Relaxed point defects in Mg2Ge2AlP5 (I-4)

Each is one defect in a periodic cell, named by the atoms that it adds and removes. Nearby atoms may have rearranged, and its site needn't be the most stable one. Unless it was free, the lattice is the bulk crystal's, which may come from another functional.

Mg in place of one Ge atom (Al16Ge31Mg33P80, charge -2), relaxed in r2SCAN:
160
Lattice="11.3797 0 0 0 11.3797 0 2.8449 2.8449 26.8335" pbc="T T T"
Ge 2.833 2.837 0.009
Ge 8.545 2.85 0.008
Mg 5.681 5.706 0.007
Mg 11.376 5.689 0.002
Mg 0.004 11.379 0.002
Mg 5.698 11.364 0.008
P 1.511 1.495 1.393
P 7.214 1.497 1.379
P 4.165 4.193 1.378
P 9.866 4.194 1.392
P 1.521 7.188 1.374
P 7.205 7.195 1.386
P 4.176 9.874 1.385
P 9.859 9.881 1.375
Al 5.689 2.845 2.624
Al 11.379 2.845 2.642
Al 5.69 8.535 2.641
Al 11.38 8.535 2.625
Al 2.843 5.691 2.687
Al 8.532 5.693 2.686
Al 2.847 11.376 2.685
Al 8.537 11.378 2.688
P 4.377 1.36 3.94
P 1.315 4.331 3.95
P 7.003 4.328 3.94
P 4.376 7.048 3.949
P 10.066 7.052 3.941
P 1.313 10.019 3.942
P 10.064 1.36 3.95
P 7.004 10.021 3.95
Mg 2.845 2.84 5.305
Mg 8.532 2.848 5.309
Ge 5.693 5.687 5.319
Ge 11.378 5.693 5.318
Mg 2.844 8.537 5.306
Mg 8.536 8.532 5.309
Ge 5.688 11.383 5.319
Ge 11.379 11.376 5.319
P 1.398 1.284 6.67
P 7.084 1.291 6.67
P 4.299 4.392 6.664
P 9.984 4.403 6.672
P 1.394 6.983 6.666
P 7.088 6.976 6.672
P 4.292 10.093 6.67
P 9.986 10.087 6.671
Ge 2.848 5.688 7.971
Ge 8.535 5.689 7.995
Ge 2.845 11.379 7.995
Ge 8.535 11.38 7.983
Mg 5.692 2.845 8.072
Mg 11.376 2.838 8.063
Mg 5.694 8.539 8.062
Mg 11.378 8.531 8.071
P 1.594 4.283 9.334
P 4.097 7.096 9.336
P 4.096 1.41 9.364
P 9.779 1.409 9.356
P 7.29 4.275 9.366
P 9.778 7.105 9.367
P 1.595 9.966 9.363
P 7.292 9.97 9.353
Ge 8.538 2.839 10.724
Ge 2.837 2.857 10.696
Mg 5.691 5.697 10.709
Mg 11.378 5.681 10.707
Ge 2.852 8.52 10.698
Ge 8.532 8.543 10.726
Mg 5.71 11.386 10.716
Mg 11.365 11.374 10.716
P 1.397 1.61 12.016
P 4.264 4.113 12.031
P 1.423 7.264 12.031
P 4.294 9.771 12.011
P 7.115 1.586 12.071
P 9.967 4.098 12.052
P 7.104 7.278 12.052
P 9.959 9.794 12.071
Mg 2.845 11.379 13.301
Ge 11.381 2.841 13.429
Ge 5.671 2.854 13.408
Mg 2.846 5.69 13.415
Mg 8.534 5.687 13.391
Ge 5.687 8.537 13.424
Ge 11.401 8.525 13.409
Mg 8.533 11.377 13.467
P 6.938 4.286 14.725
P 10.129 7.091 14.721
P 12.706 9.956 14.676
P 4.365 12.802 14.674
P 12.652 4.267 14.761
P 4.425 7.109 14.763
P 6.908 9.966 14.77
P 10.154 12.791 14.77
Mg 2.86 2.838 16.123
Mg 8.489 2.819 16.102
Ge 5.7 5.694 16.122
Ge 11.373 5.683 16.115
Mg 2.831 8.536 16.122
Mg 8.582 8.563 16.098
Ge 11.432 11.313 16.092
Ge 5.637 11.447 16.093
P 9.934 4.429 17.442
P 7.14 6.956 17.442
P 4.244 10.135 17.448
P 10.034 10.092 17.368
P 7.04 12.663 17.367
P 4.269 4.442 17.473
P 12.803 6.93 17.472
P 12.827 12.62 17.45
Mg 5.724 2.826 18.749
Mg 11.353 8.548 18.749
Mg 11.372 2.83 18.781
Ge 2.848 5.687 18.844
Ge 8.535 5.689 18.839
Mg 5.699 8.549 18.782
Ge 2.848 11.379 18.843
Mg 8.537 11.377 18.878
P 12.947 4.233 20.151
P 7.256 4.251 20.174
P 4.125 7.144 20.152
P 9.817 7.126 20.172
P 12.918 9.946 20.17
P 4.156 12.812 20.171
P 7.18 9.82 20.259
P 9.891 12.938 20.257
Ge 2.857 2.831 21.507
Ge 8.6 2.888 21.537
Mg 5.699 5.703 21.521
Mg 11.373 5.675 21.521
Ge 2.837 8.549 21.506
Ge 8.471 8.488 21.536
Mg 5.717 11.338 21.543
Mg 11.355 11.421 21.541
P 4.209 4.161 22.894
P 12.861 7.221 22.892
P 4.187 9.844 22.927
P 9.88 9.818 22.891
P 7.19 12.939 22.894
P 12.883 12.917 22.926
P 9.895 4.209 22.968
P 7.176 7.168 22.97
Al 2.845 5.691 24.141
Al 8.536 11.379 24.118
Al 5.699 2.844 24.2
Al 11.385 2.856 24.21
Al 8.536 5.689 24.222
Al 5.684 8.522 24.208
Al 11.371 8.536 24.2
Al 2.844 11.38 24.164
P 7.031 4.343 25.508
P 12.739 4.367 25.481
P 4.332 7.013 25.482
P 10.039 7.037 25.509
P 12.725 10.049 25.476
P 7.039 10.054 25.459
P 4.346 12.71 25.475
P 10.03 12.705 25.461
Ge 5.697 11.38 26.826
Ge 11.374 11.379 26.827

Mg in place of one Ge atom (Al16Ge31Mg33P80, charge -1, atomic moments summing to 0.5 μB), relaxed in r2SCAN:
160
Lattice="11.3797 0 0 0 11.3797 0 2.8449 2.8449 26.8335" pbc="T T T"
Ge 2.834 2.841 0.018
Ge 8.544 2.845 0.018
Mg 5.685 5.702 0.016
Mg 11.377 5.688 0.01
Ge 2.849 8.533 0.004
Ge 8.531 8.533 0.005
Mg 0.003 11.379 0.011
Mg 5.694 11.367 0.016
P 1.511 1.496 1.392
P 7.212 1.493 1.381
P 4.167 4.194 1.379
P 9.866 4.193 1.389
P 1.519 7.186 1.377
P 7.207 7.192 1.386
P 4.174 9.874 1.384
P 9.86 9.882 1.377
Al 5.689 2.844 2.629
Al 11.378 2.846 2.645
Al 5.69 8.534 2.643
Al 11.38 8.535 2.629
Al 2.844 5.69 2.693
Al 8.535 5.691 2.691
Al 2.846 11.376 2.689
Al 8.536 11.377 2.694
P 4.378 1.357 3.939
P 1.314 4.332 3.95
P 7.003 4.329 3.939
P 4.378 7.047 3.948
P 10.067 7.051 3.941
P 1.313 10.019 3.941
P 7.003 10.02 3.95
P 10.065 1.359 3.951
Mg 2.845 2.839 5.305
Mg 8.532 2.847 5.309
Ge 5.693 5.686 5.319
Ge 11.376 5.692 5.319
Mg 2.845 8.537 5.305
Mg 8.536 8.532 5.309
Ge 5.689 11.382 5.321
Ge 11.381 11.376 5.32
P 1.398 1.284 6.671
P 7.084 1.291 6.67
P 4.297 4.392 6.662
P 9.983 4.401 6.672
P 1.395 6.982 6.663
P 7.088 6.975 6.671
P 4.293 10.092 6.671
P 9.987 10.087 6.67
Ge 2.847 5.688 7.966
Ge 8.535 5.689 7.991
Ge 2.845 11.379 7.992
Ge 8.536 11.379 7.979
Mg 5.69 2.845 8.068
Mg 11.375 2.837 8.06
Mg 5.695 8.539 8.06
Mg 11.38 8.531 8.068
P 1.594 4.283 9.332
P 4.097 7.095 9.334
P 4.093 1.412 9.364
P 9.778 1.407 9.356
P 7.289 4.275 9.363
P 9.779 7.103 9.365
P 1.598 9.965 9.362
P 7.293 9.97 9.353
Ge 8.535 2.839 10.717
Ge 2.834 2.859 10.692
Mg 5.69 5.696 10.701
Mg 11.38 5.681 10.7
Ge 2.855 8.519 10.692
Ge 8.534 8.541 10.718
Mg 5.71 11.389 10.707
Mg 11.365 11.371 10.707
P 1.391 1.612 12.013
P 4.26 4.116 12.031
P 9.964 4.1 12.049
P 1.428 7.261 12.03
P 7.108 7.274 12.049
P 4.299 9.77 12.009
P 7.113 1.59 12.07
P 9.958 9.792 12.069
Mg 2.843 11.379 13.279
Ge 11.376 2.843 13.418
Ge 5.666 2.858 13.399
Mg 2.845 5.69 13.414
Mg 8.535 5.687 13.386
Ge 5.693 8.535 13.411
Ge 11.403 8.521 13.396
Mg 8.533 11.378 13.451
P 6.933 4.289 14.725
P 10.133 7.092 14.723
P 12.712 9.954 14.665
P 4.356 12.802 14.664
P 12.647 4.26 14.761
P 4.427 7.118 14.762
P 6.914 9.963 14.768
P 10.147 12.795 14.77
Mg 2.856 2.835 16.115
Mg 8.479 2.823 16.093
Ge 5.699 5.703 16.113
Ge 11.373 5.678 16.107
Mg 2.833 8.54 16.114
Mg 8.587 8.56 16.09
Ge 11.438 11.316 16.061
Ge 5.631 11.443 16.062
P 9.928 4.425 17.444
P 7.146 6.959 17.445
P 4.251 10.142 17.449
P 10.064 10.086 17.366
P 7.007 12.671 17.368
P 4.266 4.447 17.461
P 12.803 6.93 17.462
P 12.819 12.613 17.452
Mg 5.703 2.842 18.749
Mg 11.369 8.537 18.75
Mg 11.355 2.814 18.758
Ge 2.846 5.69 18.822
Ge 8.535 5.688 18.838
Mg 5.716 8.565 18.759
Ge 2.848 11.38 18.842
Mg 8.537 11.379 18.793
P 7.263 4.236 20.169
P 12.931 4.241 20.153
P 4.142 7.137 20.154
P 9.809 7.139 20.166
P 12.931 9.935 20.168
P 4.142 12.827 20.17
P 7.178 9.864 20.311
P 9.894 12.894 20.313
Ge 2.846 2.84 21.51
Mg 5.706 5.685 21.522
Mg 11.369 5.694 21.522
Ge 2.848 8.543 21.507
Ge 8.585 2.893 21.564
Ge 8.487 8.483 21.559
Mg 5.685 11.386 21.578
Mg 11.389 11.373 21.58
P 4.206 4.161 22.894
P 12.867 7.221 22.892
P 4.187 9.84 22.929
P 9.879 9.816 22.912
P 7.191 12.942 22.916
P 12.886 12.921 22.93
P 9.908 4.212 22.965
P 7.165 7.169 22.966
Al 2.845 5.69 24.147
Al 8.537 11.38 24.144
Al 5.693 2.853 24.217
Al 11.386 2.854 24.222
Al 8.537 5.69 24.224
Al 5.684 8.525 24.223
Al 11.378 8.527 24.215
Al 2.846 11.379 24.175
P 7.03 4.351 25.508
P 12.739 4.367 25.483
P 4.331 7.011 25.482
P 10.042 7.029 25.509
P 12.725 10.049 25.478
P 7.038 10.054 25.467
P 4.347 12.709 25.478
P 10.034 12.706 25.469

Al in place of one P atom (Al17Ge32Mg32P79, charge -2), relaxed in r2SCAN:
160
Lattice="11.3797 0 0 0 11.3797 0 2.8449 2.8449 26.8335" pbc="T T T"
Ge 8.543 2.846 -0.002
Mg 5.698 5.699 -0.002
P 1.521 1.513 1.349
P 4.173 4.204 1.346
P 9.892 4.191 1.344
P 1.531 7.18 1.349
P 7.219 7.201 1.343
P 9.863 9.896 1.345
P 7.214 1.497 1.362
P 4.185 9.901 1.355
Al 11.393 2.849 2.641
Al 5.684 2.857 2.611
Al 8.564 5.699 2.644
Al 11.392 8.543 2.591
Al 5.708 8.552 2.611
Al 2.856 5.691 2.687
Al 2.852 11.406 2.669
Al 8.55 11.389 2.688
P 4.354 1.405 3.939
P 10.079 1.36 3.941
P 1.321 4.34 3.944
P 7.029 4.347 3.859
P 4.411 7.054 3.897
P 10.076 7.067 3.893
P 1.313 10.038 3.864
P 7.002 10.045 3.93
Mg 2.857 8.568 5.212
Mg 8.514 2.851 5.261
Ge 5.741 5.694 5.274
Ge 11.39 5.731 5.305
Mg 8.562 8.556 5.284
Ge 5.674 11.413 5.308
Ge 11.404 11.368 5.331
Mg 2.836 2.894 5.396
P 9.926 4.442 6.595
P 4.334 4.485 6.637
P 7.101 7.015 6.632
P 1.416 7.062 6.579
P 4.256 10.124 6.623
P 1.356 1.325 6.714
P 7.068 1.321 6.664
P 9.966 10.096 6.689
Ge 2.843 5.752 7.946
Mg 11.205 2.828 8.023
Ge 8.513 5.706 7.969
Mg 5.687 8.588 8.003
Ge 2.844 11.408 8.011
Ge 8.484 11.379 8.002
Mg 5.634 2.867 8.07
Mg 11.391 8.518 8.057
Al 1.538 4.292 9.333
P 4.149 7.165 9.317
P 4.136 1.357 9.407
P 9.736 1.378 9.387
P 7.274 4.279 9.366
P 9.748 7.121 9.354
P 1.597 9.965 9.364
P 7.229 9.984 9.384
Ge 2.829 2.813 10.725
Ge 8.499 2.822 10.733
Mg 5.634 5.671 10.709
Ge 2.846 8.501 10.686
Ge 8.497 8.536 10.696
Mg 11.395 11.387 10.721
Mg 11.204 5.679 10.76
Mg 5.66 11.343 10.784
P 1.395 7.213 12.012
P 9.968 9.763 12.048
P 1.442 1.524 12.132
P 7.112 1.546 12.107
P 4.308 4.019 12.099
P 9.888 4.052 12.149
P 7.094 7.253 12.066
P 4.22 9.757 12.115
Mg 2.845 5.633 13.344
Ge 11.384 2.8 13.426
Ge 5.678 8.507 13.422
Ge 11.422 8.52 13.399
Mg 8.569 11.345 13.421
Ge 5.738 2.843 13.466
Mg 8.51 5.693 13.457
Mg 2.844 11.357 13.498
P 12.639 4.249 14.766
P 6.981 4.258 14.848
P 4.414 7.074 14.762
P 10.134 7.113 14.764
P 6.949 9.932 14.776
P 12.63 9.933 14.829
P 4.46 12.799 14.811
P 10.122 12.782 14.808
Mg 2.85 2.844 16.12
Ge 5.685 5.685 16.135
Ge 11.387 5.683 16.106
Mg 2.86 8.512 16.123
Mg 8.556 8.531 16.117
Ge 5.708 11.365 16.133
Mg 8.566 2.832 16.16
Ge 11.392 11.375 16.151
P 4.254 4.436 17.491
P 9.972 4.444 17.491
P 7.126 6.947 17.476
P 12.818 6.928 17.476
P 4.267 10.118 17.479
P 9.95 10.126 17.497
P 7.135 12.612 17.494
P 12.824 12.641 17.499
Mg 5.697 2.839 18.771
Mg 11.394 2.85 18.799
Ge 8.541 5.693 18.842
Mg 5.697 8.533 18.789
Mg 11.391 8.528 18.773
Ge 2.858 11.38 18.847
Ge 2.842 5.684 18.855
Ge 8.538 11.366 18.867
P 7.251 4.245 20.16
P 12.941 4.247 20.189
P 4.135 7.133 20.171
P 9.828 7.136 20.165
P 7.245 9.929 20.187
P 12.944 9.933 20.163
P 4.146 12.824 20.167
P 9.828 12.825 20.172
Ge 2.856 2.84 21.518
Ge 8.538 2.848 21.513
Mg 5.695 5.688 21.533
Mg 11.378 5.695 21.538
Ge 2.85 8.537 21.515
Ge 8.543 8.531 21.519
Mg 5.692 11.383 21.542
Mg 11.389 11.379 21.532
P 4.211 4.156 22.895
P 9.895 4.162 22.892
P 7.181 7.221 22.892
P 12.865 7.229 22.891
P 4.208 9.85 22.894
P 9.902 9.848 22.892
P 7.178 12.918 22.892
P 12.87 12.913 22.892
Al 2.846 5.691 24.141
Al 2.851 11.383 24.149
Al 8.54 11.383 24.142
Al 5.696 2.848 24.209
Al 11.385 2.85 24.197
Al 8.54 5.693 24.153
Al 5.698 8.54 24.199
Al 11.385 8.54 24.208
P 12.732 4.364 25.448
P 4.348 7.021 25.435
P 7.046 10.057 25.448
P 10.036 12.714 25.441
P 7.042 4.368 25.456
P 10.039 7.021 25.458
P 12.735 10.057 25.453
P 4.349 12.709 25.458
Mg 2.854 2.853 26.831
Mg 8.548 2.851 26.823
Ge 5.689 5.703 26.821
Mg 2.863 8.536 26.815
Ge 5.703 11.384 26.831
Ge 11.385 11.393 26.817

Al in place of one P atom (Al17Ge32Mg32P79, charge -1, atomic moments summing to 0.3 μB), relaxed in r2SCAN:
160
Lattice="11.3797 0 0 0 11.3797 0 2.8449 2.8449 26.8335" pbc="T T T"
P 4.172 4.206 1.348
P 9.888 4.202 1.344
P 7.22 7.208 1.345
P 1.523 1.517 1.353
P 7.214 1.508 1.361
P 1.526 7.205 1.367
P 4.179 9.904 1.36
P 9.865 9.906 1.352
Al 5.689 2.863 2.612
Al 11.39 2.86 2.629
Al 8.564 5.709 2.645
Al 5.708 8.558 2.611
Al 11.387 8.568 2.616
Al 2.855 5.699 2.679
Al 2.851 11.413 2.674
Al 8.545 11.397 2.685
P 4.371 1.393 3.935
P 10.071 1.379 3.937
P 1.319 4.346 3.936
P 7.034 4.353 3.87
P 4.403 7.064 3.895
P 10.073 7.076 3.904
P 7.009 10.044 3.934
P 1.307 10.072 3.911
Mg 2.861 8.579 5.222
Mg 2.85 2.884 5.345
Mg 8.513 2.861 5.271
Ge 5.737 5.707 5.258
Ge 11.389 5.734 5.297
Mg 8.559 8.559 5.297
Ge 5.686 11.408 5.311
Ge 11.386 11.413 5.339
P 9.938 4.449 6.606
P 4.353 4.46 6.61
P 7.09 7.008 6.638
P 1.421 7.057 6.573
P 4.269 10.121 6.636
P 1.376 1.344 6.72
P 7.08 1.314 6.668
P 9.983 10.109 6.687
Ge 2.862 5.726 7.889
Ge 8.508 5.706 7.971
Mg 11.401 8.522 8.049
Mg 5.673 8.564 8.024
Ge 2.847 11.399 8.009
Ge 8.499 11.38 8.002
Mg 11.188 2.845 8.051
Mg 5.648 2.859 8.068
P 4.117 7.129 9.324
P 9.744 7.135 9.336
P 4.132 1.361 9.397
P 9.741 1.373 9.409
Al 1.577 4.331 9.394
P 7.275 4.277 9.366
P 1.595 9.966 9.365
P 7.24 9.974 9.372
Ge 8.493 2.82 10.739
Mg 5.645 5.672 10.709
Ge 2.836 8.497 10.686
Ge 8.501 8.538 10.699
Mg 11.399 11.377 10.737
Ge 2.865 2.799 10.763
Mg 11.15 5.685 10.773
Mg 5.661 11.336 10.767
P 1.389 7.214 12.018
P 1.447 1.518 12.137
P 7.097 1.546 12.099
P 4.317 4.037 12.109
P 7.098 7.254 12.06
P 4.228 9.745 12.099
P 9.958 9.769 12.056
P 9.878 4.043 12.158
Ge 11.389 2.799 13.428
Mg 2.845 5.643 13.369
Ge 5.682 8.505 13.421
Ge 11.394 8.504 13.4
Mg 8.555 11.354 13.425
Ge 5.727 2.829 13.472
Mg 8.498 5.687 13.461
Mg 2.849 11.339 13.489
P 6.972 4.247 14.838
P 12.637 4.248 14.769
P 4.418 7.079 14.763
P 10.125 7.1 14.769
P 6.947 9.932 14.772
P 12.629 9.91 14.804
P 4.447 12.788 14.807
P 10.128 12.777 14.798
Mg 2.849 2.841 16.123
Ge 5.683 5.678 16.131
Ge 11.385 5.677 16.115
Mg 2.859 8.507 16.129
Mg 8.543 8.522 16.116
Ge 5.705 11.363 16.133
Ge 11.383 11.352 16.135
Mg 8.565 2.824 16.155
P 4.254 4.437 17.488
P 9.965 4.439 17.488
P 7.124 6.933 17.473
P 12.817 6.924 17.475
P 4.267 10.114 17.477
P 9.946 10.111 17.487
P 7.135 12.608 17.488
P 12.819 12.617 17.472
Mg 5.697 2.836 18.77
Mg 11.394 2.835 18.781
Ge 8.541 5.689 18.846
Mg 5.7 8.527 18.787
Mg 11.393 8.524 18.775
Ge 2.854 11.372 18.843
Ge 2.84 5.68 18.857
Ge 8.544 11.365 18.86
P 7.249 4.241 20.158
P 12.938 4.235 20.178
P 4.135 7.13 20.167
P 9.829 7.136 20.165
P 7.252 9.928 20.178
P 12.944 9.931 20.163
P 4.141 12.821 20.162
P 9.83 12.823 20.168
Ge 2.856 2.84 21.515
Ge 8.541 2.849 21.51
Mg 5.697 5.688 21.531
Mg 11.383 5.691 21.533
Ge 2.851 8.534 21.513
Ge 8.544 8.53 21.518
Mg 5.696 11.383 21.534
Mg 11.389 11.377 21.532
P 4.212 4.157 22.892
P 9.898 4.161 22.89
P 7.18 7.225 22.892
P 12.867 7.227 22.89
P 9.9 9.848 22.893
P 4.209 9.85 22.888
P 7.18 12.92 22.889
P 12.872 12.913 22.89
Al 2.85 5.695 24.142
Al 8.54 5.695 24.147
Al 2.854 11.384 24.146
Al 8.54 11.386 24.143
Al 5.698 2.851 24.206
Al 11.387 2.85 24.197
Al 5.698 8.544 24.199
Al 11.386 8.539 24.206
P 4.347 7.028 25.443
P 10.038 12.716 25.447
P 7.044 4.37 25.456
P 12.732 4.368 25.45
P 10.038 7.022 25.458
P 7.045 10.061 25.456
P 12.736 10.061 25.453
P 4.349 12.714 25.457
Mg 2.855 2.859 26.827
Mg 8.546 2.855 26.825
Ge 5.691 5.704 26.817
Ge 11.391 5.697 26.826
Mg 8.544 8.547 26.83
Mg 2.865 8.551 26.822
Ge 5.7 11.391 26.83
Ge 11.39 11.397 26.818
